Relaxed surfaces of Ca2Sb2O7 (Imma)

Miller indices refer to the conventional cell with roughly a = 7.3 Å, b = 10.2 Å, c = 7.7 Å. A slab's termination, or an adsorbate's site, needn't be the most stable one. Unless it was free, the lattice is the bulk crystal's, which may come from another functional.

A (100) slab (12 Ca, 42 O and 12 Sb atoms), relaxed in r2SCAN:
66
Lattice="7.4792 0 0 0 10.2283 0 0 0 26.5976" pbc="T T F"
O 3.485 6.321 7.591
O 3.485 9.022 7.591
Ca 5.479 7.671 7.897
Sb 2.162 7.671 7.966
O 0.587 6.385 8.107
O 0.587 8.957 8.107
Ca 3.821 0.378 9.378
Ca 3.821 4.736 9.378
O 5.793 5.934 9.443
O 5.793 9.408 9.443
O 4.84 2.557 9.55
O 1.654 0.934 9.597
O 1.654 4.18 9.597
Sb 0.102 5.247 9.696
Sb 0.102 10.095 9.696
O 2.649 7.671 9.8
O 6.981 1.195 11.109
O 6.981 3.919 11.109
O 0.408 6.368 11.225
O 0.408 8.974 11.225
Ca 1.794 2.557 11.412
Sb 5.549 2.557 11.356
Sb 1.86 7.671 11.55
Ca 5.346 7.671 11.556
O 4.166 1.196 11.74
O 4.166 3.918 11.74
O 3.227 6.317 11.836
O 3.227 9.026 11.836
Sb 3.685 0.059 13.299
Ca 7.369 0.108 13.299
O 1.96 0.994 13.299
O 6.233 2.557 13.299
O 1.96 4.12 13.299
Ca 7.369 5.006 13.299
Sb 3.685 5.055 13.299
O 5.399 6.079 13.299
O 1.054 7.671 13.299
O 5.399 9.264 13.299
O 3.227 6.317 14.761
O 3.227 9.026 14.761
O 4.166 1.196 14.858
O 4.166 3.918 14.858
Sb 1.86 7.671 15.048
Ca 5.346 7.671 15.041
Ca 1.794 2.557 15.186
Sb 5.549 2.557 15.242
O 0.408 6.368 15.373
O 0.408 8.974 15.373
O 6.981 1.195 15.488
O 6.981 3.919 15.488
O 2.649 7.671 16.797
Sb 0.102 5.247 16.902
Sb 0.102 10.095 16.902
O 1.654 0.934 17
O 4.84 2.557 17.048
O 1.654 4.18 17
Ca 3.821 0.378 17.219
Ca 3.821 4.736 17.219
O 5.793 5.934 17.155
O 5.793 9.408 17.155
O 0.587 6.385 18.49
O 0.587 8.957 18.49
Sb 2.162 7.671 18.632
Ca 5.479 7.671 18.7
O 3.485 6.321 19.007
O 3.485 9.022 19.007

A (100) slab (20 Ca, 70 O and 20 Sb atoms), relaxed in r2SCAN with the first 34 atoms held:
110
Lattice="7.4792 0 0 0 10.2283 0 0 0 33.9119" pbc="T T F"
O 4.214 1.209 14.824
O 4.214 3.905 14.824
O 3.265 6.323 14.824
O 3.265 9.02 14.824
Ca 1.87 2.557 15.127
Sb 5.609 2.557 15.127
Sb 1.87 7.671 15.127
Ca 5.609 7.671 15.127
O 7.005 1.209 15.43
O 7.005 3.905 15.43
O 0.474 6.323 15.43
O 0.474 9.02 15.43
Sb 0 0 16.956
Ca 3.74 0 16.956
O 1.711 0.96 16.956
O 4.883 2.557 16.956
O 1.711 4.154 16.956
Sb 0 5.114 16.956
Ca 3.74 5.114 16.956
O 5.768 6.074 16.956
O 2.597 7.671 16.956
O 5.768 9.268 16.956
O 7.005 1.209 18.482
O 7.005 3.905 18.482
O 0.474 6.323 18.482
O 0.474 9.02 18.482
Ca 1.87 2.557 18.785
Sb 5.609 2.557 18.785
Sb 1.87 7.671 18.785
Ca 5.609 7.671 18.785
O 4.214 1.209 19.088
O 4.214 3.905 19.088
O 3.265 6.323 19.088
O 3.265 9.02 19.088
O 3.51 6.323 7.603
O 3.51 9.019 7.603
Ca 5.505 7.671 7.902
Sb 2.185 7.671 7.978
O 0.612 6.385 8.111
O 0.612 8.957 8.111
Ca 3.851 0.374 9.374
Ca 3.851 4.74 9.374
O 5.821 5.942 9.449
O 5.821 9.401 9.449
O 4.853 2.557 9.531
O 1.688 0.923 9.604
O 1.688 4.192 9.604
Sb 0.13 5.252 9.702
Sb 0.13 10.09 9.702
O 2.652 7.671 9.817
O 7.008 1.197 11.092
O 7.008 3.917 11.092
O 0.431 6.368 11.242
O 0.431 8.974 11.242
Sb 5.573 2.557 11.329
Ca 1.83 2.557 11.4
Sb 1.877 7.671 11.574
Ca 5.375 7.671 11.572
O 4.2 1.191 11.741
O 4.2 3.923 11.741
O 3.256 6.33 11.846
O 3.256 9.013 11.846
O 6.286 2.557 13.244
Sb 3.727 0.03 13.298
Ca 7.436 0.061 13.312
O 2.01 0.979 13.293
O 2.01 4.135 13.293
Sb 3.727 5.084 13.298
Ca 7.436 5.053 13.312
O 5.44 6.073 13.295
O 1.096 7.671 13.341
O 5.44 9.269 13.295
Sb 3.727 0.03 20.614
Ca 7.436 0.061 20.6
O 2.01 0.979 20.619
O 2.01 4.135 20.619
Sb 3.727 5.084 20.614
Ca 7.436 5.053 20.6
O 5.44 6.073 20.617
O 1.096 7.671 20.571
O 5.44 9.269 20.617
O 6.286 2.557 20.668
O 3.256 6.33 22.066
O 3.256 9.013 22.066
O 4.2 1.191 22.171
O 4.2 3.923 22.171
Sb 1.877 7.671 22.338
Ca 5.375 7.671 22.34
Ca 1.83 2.557 22.512
Sb 5.573 2.557 22.583
O 0.431 6.368 22.669
O 0.431 8.974 22.669
O 7.008 1.197 22.82
O 7.008 3.917 22.82
O 2.652 7.671 24.095
Sb 0.13 5.252 24.21
Sb 0.13 10.09 24.21
O 1.688 0.923 24.308
O 1.688 4.192 24.308
O 4.853 2.557 24.381
Ca 3.851 0.374 24.538
Ca 3.851 4.74 24.538
O 5.821 5.942 24.463
O 5.821 9.401 24.463
O 0.612 6.385 25.801
O 0.612 8.957 25.801
Sb 2.185 7.671 25.934
Ca 5.505 7.671 26.01
O 3.51 6.323 26.309
O 3.51 9.019 26.309
